Relaxed structures from a DFT study of these cases:
- a Ga vacancy with added H near the interface of amorphous Al2O3 on amorphous InGa3Zn2O8
- a Ga vacancy near the interface of amorphous Al2O3 on amorphous InGa3Zn2O8

They can include metastable forms and reference structures, such as a clean host or a free molecule. Learned potentials proposed many of the starting structures, and made any amorphous part.

A periodic cell (Al52Ga29HIn10O158Zn20), relaxed in HSE06:
270
Lattice="11 0 0 0 11 0 0 0 25.3497" pbc="T T T"
Ga 8.371 3.898 0.186
O 7.844 9.36 0.219
O 0.286 9.882 0.254
In 2.545 3.888 0.41
Zn 7.498 0.316 0.686
Zn 3.603 0.648 0.682
O 5.598 7.18 0.694
Ga 9.575 9.075 0.896
Ga 5.548 5.245 1
Ga 3.457 7.324 1.019
O 3.689 5.452 1.139
O 8.932 5.453 1.116
O 5.789 3.198 1.214
In 10.959 6.174 1.209
O 1.512 7.692 1.178
O 9.017 2.802 1.536
Zn 10.962 2.863 1.604
O 0.358 0.974 1.706
O 2.986 2.284 1.683
O 3.295 10.081 1.761
Zn 1.444 9.655 1.87
O 8.967 10.523 2.116
O 6.274 0.373 2.216
O 0.723 4.475 2.318
O 9.848 7.78 2.289
Ga 6.022 2.119 2.645
Zn 8.258 6.371 2.718
O 3.924 7.776 2.825
O 5.965 5.537 2.852
Ga 10.286 0.364 3.08
Zn 8.754 3.579 3.224
O 7.245 7.952 3.162
In 7.27 9.975 3.437
Ga 2.824 2.002 3.469
Ga 5.598 7.306 3.501
Ga 3.84 9.817 3.486
O 0.36 9.819 3.562
O 4.639 2.567 3.902
O 0.908 6.737 3.91
Ga 10.657 8.072 3.933
O 7.274 2.475 3.952
Zn 4.745 4.612 3.98
O 2.893 0.333 4.149
Ga 1.207 4.819 4.058
O 9.95 1.796 4.229
O 8.757 5.174 4.212
Zn 2.757 7.116 4.385
O 5.422 9.612 4.385
O 1.699 2.919 4.554
O 3.031 5.182 4.639
O 8.566 10.642 4.934
O 2.96 8.895 5.092
Zn 1.584 10.313 5.089
Ga 8.252 1.47 5.202
O 5.121 7.136 5.325
Ga 5.449 2.459 5.613
O 9.921 7.996 5.587
O 5.927 4.27 5.71
Zn 10.764 2.777 5.758
O 0.415 4.661 5.774
O 6.59 1.121 6.11
In 7.911 4.821 6.068
Ga 4.622 8.806 6.066
O 8.753 2.795 6.487
In 2.351 3.884 6.515
Zn 10.656 6.317 6.531
O 0.491 10.349 6.619
Zn 4.831 5.772 6.667
In 9.001 9.512 6.668
O 4.022 2.511 6.778
O 4.542 10.405 7.04
O 7.002 9.108 7.229
O 0.958 2.379 7.351
O 9.065 5.723 7.434
O 1.171 7.159 7.39
Ga 6.312 10.815 7.467
Zn 1.607 0.545 7.712
O 3.341 5.192 7.698
Ga 0.763 8.847 7.717
O 8.688 0.19 8.046
O 6.166 5.93 8.037
O 4.205 8.035 7.986
Ga 4.448 2.019 8.488
In 8.069 2.189 8.492
O 10.048 8.951 8.517
Zn 2.673 6.763 8.619
O 6.122 1.251 8.706
O 2.005 9.654 8.762
Ga 3.875 9.809 8.754
O 3.199 0.793 8.933
In 6.217 7.85 8.906
Ga 0.386 2.646 9.122
Zn 8.958 5.064 9.248
O 7.316 3.91 9.403
Ga 5.737 4.789 9.427
O 9.701 3.147 9.478
O 0.208 0.802 9.607
O 5.562 9.782 9.631
O 4.513 3.376 9.742
O 1.587 3.865 9.714
Ga 9.586 10.831 9.696
Ga 9.619 7.862 9.968
O 7.86 7.411 10.101
Zn 1.855 0.042 10.337
O 10.229 6.184 10.28
O 8.267 0.955 10.55
O 5.311 6.272 10.524
O 2.002 7.039 10.506
Zn 6.34 0.304 10.607
Ga 2.986 3.289 10.81
O 9.923 9.451 11.008
In 0.944 5.354 11.207
O 3.018 9.807 11.226
O 2.365 1.676 11.477
In 9.147 2.584 11.633
Zn 7.798 6.368 11.799
Ga 2.296 8.262 11.824
O 5.719 6.295 11.916
O 0.009 3.481 11.995
O 2.965 4.589 12.038
O 5.315 1.073 12.075
O 8.331 4.529 12.153
Zn 3.642 0.208 12.445
H 4.443 7.336 12.498
Ga 1.055 1.607 12.828
Ga 9.998 9.149 12.838
O 10.277 1.078 12.871
Zn 4.549 4.934 12.99
O 3.666 7.669 13.003
O 8.526 7.903 12.973
O 0.744 8.346 13.021
O 0.487 5.691 13.297
Ga 6.135 1.979 13.411
O 1.973 0.098 13.489
O 8.003 2.172 13.6
O 6.027 3.808 13.578
Al 0.049 4.063 13.693
Al 7.878 4.109 13.799
O 6.698 10.253 13.899
O 1.248 2.858 14.12
Ga 7.284 8.589 14.117
Al 0.708 7.071 14.298
O 9.703 10.01 14.449
Ga 9.456 0.991 14.613
O 9.552 4.026 14.623
O 7.553 5.667 14.727
Al 3.821 7.567 14.846
O 4.29 5.752 14.901
O 5.842 7.669 15.007
O 5.526 1.5 15.135
O 3.4 9.355 15.112
Al 2.049 10.535 15.12
O 2.165 6.81 15.192
Al 6.492 0.036 15.43
O 10.352 7.338 15.397
O 3.239 3.467 15.63
Al 5.937 5.793 15.556
Al 8.798 6.499 15.744
Al 2.643 5.138 15.799
O 10.553 1.904 15.94
Al 1.563 2.581 15.863
O 8.19 8.282 15.919
O 8.129 0.435 15.967
Al 10.03 9.06 15.989
O 0.743 9.711 16.024
O 2.353 0.986 16.053
Al 4.766 2.811 16.155
O 0.856 4.32 16.155
Al 9.919 3.589 16.402
O 5.883 4.183 16.445
O 5.776 9.862 16.515
Al 4.11 9.452 16.729
Al 6.514 8.217 16.771
O 9.051 5.206 16.928
O 8.171 2.912 16.988
O 4.193 7.72 16.98
O 6.776 6.414 17.125
Al 7.388 4.442 17.362
Al 8.098 1.27 17.528
O 2.735 5.396 17.555
O 4.435 1.994 17.66
O 2.981 10.252 17.681
O 1.647 2.557 17.823
Al 1.244 9.683 17.752
Al 2.807 1.087 17.921
O 10.243 9.15 18.017
Al 2.987 7.037 18.12
O 10.402 3.496 18.228
Al 1.284 4.4 18.159
O 1.508 8.012 18.192
O 6.65 0.638 18.322
O 6.943 8.555 18.45
O 9.474 0.862 18.535
O 0.226 5.777 18.544
O 0.968 0.217 18.606
Al 0.042 1.845 18.557
Al 9.586 5.088 18.934
Al 7.36 6.85 18.93
Al 10.868 7.462 18.919
O 9.106 6.907 19.042
O 7.596 4.846 19.072
Al 5.258 1.589 19.201
Al 9.579 10.276 19.331
Al 6.492 10.092 19.392
O 4.837 9.389 19.645
O 3.53 0.973 19.663
O 3.571 6.855 19.753
O 1.976 4.296 19.993
O 6.082 2.948 20.119
O 6.063 6.479 20.087
O 8.084 10.082 20.208
O 0.582 1.906 20.274
Al 1.081 0.163 20.486
Al 6.236 4.736 20.524
O 5.848 0.499 20.614
O 0.298 7.525 20.638
Al 5.012 7.869 20.64
O 2.217 9.77 20.586
O 9.876 4.743 20.659
Al 3.886 10.505 20.664
Al 3.034 5.52 20.758
O 10.55 10.309 20.768
Al 1.426 3.093 21.185
O 4.454 4.619 21.359
Al 6.676 1.86 21.473
Al 0.151 5.851 21.505
Al 1.838 8.168 21.513
O 6.355 8.63 21.594
O 1.909 6.276 21.884
O 3.694 8.226 21.883
Al 7.72 9.597 21.879
O 8.35 2.365 21.967
O 7.279 4.897 22.028
Al 8.974 4.249 22.131
O 2.772 2.469 22.226
O 1.107 0.385 22.285
O 0.53 4.023 22.357
O 4.024 10.967 22.466
Al 4.217 3.408 22.639
Al 10.729 10.166 22.587
O 9.88 6.052 22.741
O 9.195 9.061 22.712
O 5.71 2.478 22.832
O 7.213 0.109 22.851
Al 2.579 0.844 23.028
O 0.915 8.812 23.026
Al 8.538 1.371 23.45
Al 6.651 5.766 23.448
O 5.09 6.407 23.398
Al 9.327 7.476 23.532
Al 4.287 7.917 23.485
Al 5.478 10.819 23.509
O 10.033 0.475 23.863
O 9.35 3.78 23.914
Al 0.119 3.965 24.032
O 7.66 7.111 24.03
O 5.456 9.156 24.132
O 4.103 3.479 24.404
O 2.182 0.545 24.685
O 2.972 8.013 24.652
O 7.585 1.93 24.847
Al 5.764 2.615 24.761
O 6.686 4.579 24.828
Al 1.141 8.372 24.77
O 5.198 0.867 24.906
O 0.594 2.582 25.026
O 0.982 5.139 25.001
O 10.343 7.697 24.971
Al 6.64 8.188 25.043
Al 0.462 0.737 25.191

A periodic cell (Al52Ga29HIn10O158Zn20, charge -1, net moment 1 μB), relaxed in HSE06:
270
Lattice="11 0 0 0 11 0 0 0 25.3497" pbc="T T T"
Ga 8.367 3.928 0.226
O 7.853 9.344 0.23
O 0.271 9.887 0.265
In 2.524 3.886 0.398
Zn 7.518 0.291 0.689
Zn 3.583 0.679 0.667
O 5.615 7.181 0.746
Ga 9.574 9.065 0.928
Ga 5.532 5.226 0.961
Ga 3.414 7.321 0.996
O 3.674 5.456 1.121
O 5.768 3.173 1.201
O 8.933 5.48 1.167
In 10.965 6.169 1.242
O 1.493 7.703 1.181
O 8.986 2.853 1.599
O 0.333 0.977 1.721
O 2.966 2.302 1.677
Zn 10.937 2.869 1.66
O 3.28 10.114 1.736
Zn 1.434 9.697 1.873
O 8.975 10.523 2.136
O 6.281 0.347 2.193
O 9.875 7.781 2.335
O 0.735 4.475 2.364
Ga 6.046 2.092 2.623
O 5.976 5.5 2.798
Zn 8.304 6.402 2.802
O 3.909 7.811 2.761
Ga 10.281 0.371 3.125
O 7.243 7.99 3.119
Zn 8.7 3.661 3.289
Ga 5.601 7.285 3.302
Ga 2.837 2.026 3.465
Ga 3.842 9.866 3.452
In 7.287 10.001 3.475
O 0.378 9.831 3.58
O 7.295 2.431 3.932
O 4.664 2.528 3.885
O 0.976 6.721 3.912
Zn 4.797 4.567 3.958
Ga 10.733 8.068 3.956
O 2.869 0.356 4.122
Ga 1.285 4.808 4.101
O 10.013 1.829 4.265
O 8.698 5.223 4.332
Zn 2.825 7.131 4.362
O 5.416 9.752 4.377
O 1.769 2.951 4.587
O 3.119 5.195 4.716
O 8.64 10.671 4.936
O 2.961 8.934 5.033
O 5.104 7.219 5.133
Zn 1.597 10.355 5.106
Ga 8.31 1.511 5.21
Ga 5.476 2.436 5.605
O 5.927 4.236 5.646
O 10.033 8.001 5.62
Zn 10.754 2.859 5.849
O 0.55 4.68 5.849
Ga 4.629 8.863 5.973
O 6.661 1.149 6.143
In 7.842 4.961 6.255
Zn 4.843 5.873 6.43
O 8.789 2.832 6.496
In 2.444 3.879 6.598
Zn 10.777 6.333 6.586
In 9.155 9.571 6.69
O 0.57 10.3 6.678
O 4.051 2.465 6.79
O 4.578 10.449 6.993
O 7.127 9.162 7.183
O 0.965 2.411 7.427
O 1.4 7.077 7.387
Ga 6.345 10.805 7.445
O 9.25 5.699 7.511
O 6.382 6.019 7.612
Ga 0.909 8.752 7.734
Zn 1.548 0.557 7.804
O 3.692 5.12 7.794
O 4.279 8.051 7.793
O 8.832 0.205 8.104
O 10.178 8.807 8.441
Ga 4.466 1.945 8.506
In 8.053 2.189 8.467
O 6.148 1.193 8.72
Zn 2.893 6.748 8.712
In 6.301 7.835 8.74
Ga 3.924 9.792 8.679
O 2.081 9.568 8.839
O 3.204 0.731 8.933
Ga 5.497 4.825 8.942
O 7.157 3.984 9.016
Ga 0.349 2.68 9.207
Zn 8.876 5.068 9.274
O 9.63 3.157 9.536
O 5.587 9.737 9.571
O 0.25 0.816 9.681
O 4.51 3.324 9.714
O 1.594 3.89 9.727
Ga 9.59 10.911 9.81
O 5.09 6.361 9.93
Ga 9.644 7.877 9.905
O 7.891 7.347 9.997
Zn 1.923 10.976 10.394
O 10.146 6.201 10.485
O 2.025 7.038 10.502
Zn 6.288 0.269 10.636
O 8.22 0.965 10.585
Ga 3.025 3.279 10.827
H 5.315 6.528 10.871
O 9.877 9.452 10.995
In 0.993 5.357 11.234
O 3.058 9.766 11.348
O 2.347 1.679 11.485
In 9.082 2.555 11.715
Zn 8.349 6.363 11.741
Ga 2.43 8.165 11.907
O 5.22 1.137 12.021
O 10.989 3.42 11.994
O 2.987 4.626 12.002
O 8.283 4.533 12.11
O 5.807 7.015 12.416
Zn 3.621 0.196 12.534
Ga 1.016 1.617 12.818
O 10.213 1.085 12.936
O 8.476 7.891 12.944
Ga 9.951 9.088 12.861
Zn 4.433 5.367 13.013
O 0.712 8.294 13
O 3.617 7.411 13.107
Ga 5.959 2.188 13.307
O 0.463 5.635 13.286
O 1.905 0.106 13.511
O 7.814 2.283 13.472
O 5.89 4.014 13.493
Ga 6.705 8.285 13.521
Al 0.003 4.021 13.696
O 6.533 10.072 13.688
Al 7.784 4.154 13.766
O 1.21 2.837 14.143
Al 0.702 7.027 14.272
O 9.762 9.969 14.474
O 9.501 3.957 14.603
Ga 9.543 0.877 14.691
O 7.541 5.661 14.76
Al 3.741 7.524 14.928
O 5.464 1.489 15.008
O 4.235 5.729 15.056
O 5.823 7.64 15.091
O 3.372 9.353 15.093
Al 2 10.501 15.132
Al 6.442 10.962 15.176
O 2.088 6.756 15.257
O 10.351 7.266 15.352
Al 5.913 5.781 15.595
O 3.199 3.427 15.666
O 8.04 0.45 15.824
Al 8.777 6.509 15.772
Al 1.541 2.553 15.887
Al 2.618 5.104 15.853
O 10.551 1.857 15.996
Al 10.018 8.96 15.989
O 2.314 0.949 16.069
Al 4.746 2.764 16.13
O 8.32 8.239 16.113
O 0.725 9.656 16.067
O 0.808 4.277 16.189
Al 9.893 3.569 16.404
O 5.884 4.124 16.43
O 5.783 9.884 16.419
Al 6.632 8.274 16.684
Al 4.12 9.45 16.705
O 9.033 5.178 16.936
O 8.164 2.872 16.988
O 4.075 7.722 16.963
O 6.747 6.394 17.146
Al 8.049 1.209 17.448
Al 7.377 4.406 17.355
O 4.426 1.944 17.64
O 2.687 5.356 17.608
O 2.985 10.223 17.693
O 1.625 2.526 17.844
Al 1.237 9.642 17.787
Al 2.786 1.054 17.923
Al 2.948 7.012 18.132
O 10.262 9.108 18.097
O 10.371 3.468 18.25
Al 1.228 4.368 18.183
O 6.635 0.612 18.321
O 1.484 7.978 18.251
O 6.883 8.567 18.422
O 9.433 0.793 18.473
Al 0.005 1.806 18.537
O 0.96 0.193 18.619
O 0.182 5.756 18.585
Al 9.539 5.069 18.948
Al 7.314 6.859 18.888
Al 10.825 7.449 18.949
O 7.569 4.802 19.073
O 9.057 6.885 19.071
Al 5.245 1.571 19.192
Al 9.544 10.239 19.339
Al 6.47 10.086 19.374
O 3.518 0.961 19.669
O 4.828 9.379 19.686
O 3.558 6.834 19.764
O 1.939 4.271 20.019
O 6.046 2.941 20.12
O 6.053 6.474 20.084
O 8.047 10.029 20.22
O 0.534 1.886 20.273
Al 1.046 0.15 20.49
Al 6.233 4.731 20.506
O 5.845 0.495 20.62
O 2.188 9.756 20.604
O 9.842 4.727 20.679
O 0.256 7.516 20.672
Al 4.99 7.848 20.65
Al 3.856 10.493 20.669
Al 3.007 5.499 20.76
O 10.505 10.318 20.786
Al 1.383 3.065 21.195
O 4.438 4.621 21.372
Al 6.653 1.864 21.466
Al 0.12 5.837 21.508
Al 1.808 8.148 21.524
O 6.316 8.578 21.666
O 1.879 6.253 21.89
O 3.665 8.195 21.895
Al 7.686 9.558 21.892
O 8.326 2.352 21.986
O 7.257 4.888 22.033
O 2.751 2.458 22.23
Al 8.951 4.233 22.151
O 1.083 0.379 22.29
O 0.49 3.988 22.378
O 4.002 10.947 22.473
Al 4.2 3.399 22.637
Al 10.702 10.161 22.596
O 9.173 9.048 22.727
O 5.697 2.471 22.835
O 9.872 6.04 22.767
O 7.194 0.076 22.869
Al 2.557 0.835 23.028
O 0.889 8.808 23.038
Al 6.64 5.764 23.449
Al 8.503 1.339 23.457
O 5.073 6.395 23.47
Al 4.281 7.914 23.489
Al 5.459 10.798 23.513
Al 9.318 7.468 23.55
O 10.012 0.47 23.874
O 9.317 3.795 23.946
O 7.65 7.1 24.046
Al 0.085 3.97 24.052
O 5.437 9.148 24.17
O 4.093 3.478 24.403
O 2.95 8.015 24.645
O 2.149 0.566 24.687
Al 5.756 2.593 24.758
O 6.687 4.578 24.837
Al 1.116 8.377 24.778
O 5.168 0.862 24.892
O 7.575 1.905 24.864
O 0.964 5.143 25.015
O 10.328 7.694 24.995
O 0.552 2.595 25.06
Al 6.636 8.18 25.063
Al 0.432 0.749 25.205

A periodic cell (Al52Ga29HIn10O158Zn20, charge -2), relaxed in HSE06:
270
Lattice="11 0 0 0 11 0 0 0 25.3497" pbc="T T T"
Ga 8.38 3.94 0.222
O 7.864 9.346 0.227
O 0.282 9.893 0.268
In 2.538 3.895 0.389
Zn 7.519 0.291 0.685
Zn 3.595 0.687 0.668
O 5.639 7.189 0.758
Ga 9.582 9.074 0.924
Ga 5.548 5.242 0.953
Ga 3.425 7.329 0.998
O 3.688 5.465 1.116
O 5.78 3.181 1.2
O 8.934 5.494 1.163
In 10.966 6.181 1.233
O 1.503 7.709 1.179
O 8.99 2.867 1.6
O 0.332 0.99 1.719
O 2.97 2.312 1.675
Zn 10.941 2.882 1.652
O 3.279 10.134 1.751
Zn 1.438 9.695 1.88
O 8.974 10.531 2.134
O 6.28 0.35 2.188
O 9.873 7.79 2.329
O 0.728 4.493 2.354
Ga 6.044 2.095 2.619
O 5.98 5.511 2.798
Zn 8.3 6.408 2.801
O 3.915 7.825 2.76
Ga 10.279 0.381 3.119
O 7.245 7.997 3.14
Zn 8.694 3.661 3.295
Ga 5.6 7.293 3.315
Ga 2.828 2.036 3.463
Ga 3.835 9.887 3.468
In 7.282 10.01 3.478
O 0.368 9.837 3.577
O 7.288 2.428 3.932
O 4.66 2.531 3.875
Zn 4.787 4.571 3.937
O 0.976 6.748 3.905
Ga 10.715 8.076 3.962
O 2.843 0.37 4.133
Ga 1.279 4.835 4.087
O 9.998 1.836 4.258
O 8.688 5.226 4.33
Zn 2.827 7.151 4.364
O 5.412 9.777 4.386
O 1.756 2.972 4.569
O 3.111 5.212 4.671
O 8.627 10.676 4.942
O 2.96 8.955 5.036
O 5.091 7.24 5.144
Zn 1.575 10.353 5.118
Ga 8.301 1.514 5.223
Ga 5.476 2.451 5.595
O 5.926 4.253 5.627
O 9.989 7.988 5.611
Zn 10.735 2.882 5.822
O 0.528 4.701 5.826
Ga 4.627 8.892 5.993
O 6.654 1.167 6.153
In 7.83 4.984 6.26
Zn 4.828 5.866 6.419
O 8.778 2.848 6.494
In 2.419 3.886 6.58
Zn 10.768 6.343 6.607
In 9.125 9.562 6.697
O 0.506 10.282 6.66
O 4.045 2.483 6.763
O 4.574 10.487 7.003
O 7.089 9.17 7.194
O 0.948 2.406 7.377
O 1.383 7.091 7.41
O 9.237 5.703 7.52
Ga 6.343 10.827 7.468
O 6.356 6.042 7.611
O 3.632 5.137 7.733
Zn 1.508 0.546 7.785
O 4.242 8.107 7.801
Ga 0.87 8.754 7.767
O 8.795 0.225 8.095
Ga 4.459 1.99 8.485
In 8.035 2.23 8.477
O 10.131 8.807 8.453
O 6.136 1.23 8.729
Zn 2.922 6.755 8.738
Ga 3.895 9.855 8.696
In 6.211 7.835 8.763
O 2.04 9.665 8.791
O 3.189 0.792 8.916
O 7.144 4.028 9.03
Ga 5.48 4.886 8.984
Ga 0.338 2.73 9.143
Zn 8.85 5.109 9.302
O 9.629 3.194 9.519
O 0.231 0.875 9.645
O 5.556 9.783 9.602
O 4.491 3.363 9.69
O 1.562 3.95 9.654
Ga 9.58 10.95 9.79
Ga 9.566 7.921 9.949
O 4.947 6.359 9.951
O 7.809 7.424 10.029
Zn 1.909 0.114 10.376
O 10.079 6.24 10.489
O 1.947 7.164 10.497
Zn 6.295 0.332 10.65
O 8.229 1.019 10.576
Ga 2.986 3.373 10.778
O 9.883 9.515 10.981
In 0.943 5.442 11.222
O 3.018 9.881 11.293
H 6.276 7.497 11.442
O 2.392 1.767 11.488
In 9.188 2.578 11.685
Zn 4.293 6.194 11.82
O 2.967 4.789 11.863
Zn 8.239 6.359 11.853
Ga 2.25 8.35 11.909
O 0.057 3.521 11.991
O 5.309 1.213 12.091
O 8.326 4.479 12.121
O 6.222 7.081 12.31
Zn 3.682 0.264 12.509
Ga 1.091 1.638 12.843
O 10.306 1.114 12.864
Ga 9.966 9.201 12.86
O 3.512 7.563 12.962
O 8.609 7.944 12.967
O 0.683 8.396 13.066
O 0.475 5.729 13.314
Ga 6.093 2.168 13.437
O 1.987 0.128 13.51
O 7.98 2.193 13.553
Al 0.109 4.087 13.704
Ga 6.886 8.329 13.652
O 6.604 10.111 13.725
O 6.119 3.993 13.753
Al 7.986 4.12 13.819
O 1.292 2.877 14.137
Al 0.665 7.097 14.36
O 9.734 10.094 14.447
Ga 9.47 1.006 14.627
O 9.615 3.938 14.601
O 7.647 5.66 14.737
Al 3.762 7.469 14.732
O 4.161 5.708 14.931
Al 5.853 5.353 15.011
O 5.789 7.549 14.967
O 5.508 1.469 15.078
O 3.341 9.284 15.101
Al 2.006 10.487 15.129
O 2.096 6.813 15.286
Al 6.483 10.927 15.255
O 10.29 7.33 15.432
O 3.228 3.414 15.712
Al 2.679 5.127 15.819
O 8.061 0.464 15.878
Al 1.576 2.559 15.893
Al 8.662 6.588 15.921
Al 9.928 9.044 15.939
O 10.562 1.881 15.966
O 8.194 8.357 16.02
O 0.686 9.684 16.042
O 2.325 0.939 16.067
Al 4.762 2.75 16.179
O 0.849 4.283 16.197
Al 9.942 3.59 16.415
O 5.867 4.149 16.417
O 5.75 9.841 16.413
Al 6.456 8.135 16.675
Al 4.098 9.406 16.689
O 9.124 5.18 16.946
O 8.163 2.928 16.964
O 7 6.405 17.14
O 4.287 7.727 17.093
Al 7.379 4.51 17.306
Al 8.068 1.267 17.462
O 2.735 5.37 17.593
O 4.429 1.929 17.674
O 2.975 10.204 17.678
O 1.647 2.517 17.85
Al 1.214 9.633 17.757
Al 2.792 1.031 17.925
Al 3.029 7.018 18.123
O 10.285 9.119 18.116
Al 1.283 4.377 18.164
O 1.533 7.974 18.219
O 6.65 0.631 18.323
O 10.403 3.461 18.256
O 6.885 8.563 18.401
O 9.444 0.819 18.495
Al 0.03 1.809 18.547
O 0.973 0.186 18.62
O 0.235 5.744 18.621
Al 9.57 5.059 18.926
Al 7.381 6.894 18.884
Al 10.877 7.448 18.931
O 7.604 4.79 19.067
O 9.117 6.891 19.079
Al 5.256 1.565 19.212
Al 6.492 10.08 19.323
Al 9.557 10.25 19.341
O 3.524 0.942 19.686
O 4.864 9.385 19.718
O 3.585 6.837 19.781
O 1.991 4.258 20.017
O 6.055 2.95 20.127
O 6.097 6.483 20.067
O 8.051 10.012 20.211
O 0.564 1.882 20.281
Al 1.068 0.145 20.488
Al 6.289 4.741 20.473
O 5.87 0.507 20.634
Al 5.023 7.841 20.649
O 2.207 9.75 20.617
O 9.862 4.728 20.674
O 0.29 7.532 20.663
Al 3.873 10.484 20.683
Al 3.034 5.497 20.761
O 10.514 10.334 20.793
Al 1.413 3.066 21.191
O 4.469 4.638 21.387
Al 6.669 1.881 21.462
Al 0.136 5.849 21.478
Al 1.834 8.143 21.521
O 6.337 8.54 21.711
O 1.894 6.246 21.885
O 3.688 8.192 21.901
Al 7.694 9.551 21.885
O 8.344 2.352 21.993
O 7.284 4.893 22.027
Al 8.978 4.237 22.144
O 2.776 2.46 22.236
O 1.104 0.375 22.295
O 0.506 3.977 22.373
O 4.019 10.945 22.486
Al 4.224 3.407 22.633
Al 10.72 10.161 22.591
O 9.189 9.051 22.723
O 5.718 2.474 22.843
O 9.903 6.051 22.755
O 7.213 0.063 22.882
Al 2.575 0.838 23.03
O 0.904 8.806 23.039
Al 6.659 5.768 23.439
Al 8.513 1.327 23.455
O 5.095 6.403 23.507
Al 9.339 7.472 23.541
Al 4.304 7.923 23.492
Al 5.479 10.803 23.519
O 10.028 0.471 23.877
O 9.333 3.818 23.948
Al 0.102 3.981 24.044
O 7.675 7.095 24.048
O 5.449 9.157 24.187
O 4.11 3.485 24.402
O 2.968 8.025 24.649
O 2.162 0.576 24.691
Al 5.774 2.602 24.757
O 6.7 4.579 24.832
Al 1.131 8.383 24.777
O 5.185 0.869 24.898
O 7.593 1.906 24.863
O 0.978 5.153 25.011
O 10.341 7.701 24.993
O 0.563 2.604 25.058
Al 6.653 8.176 25.057
Al 0.443 0.757 25.202
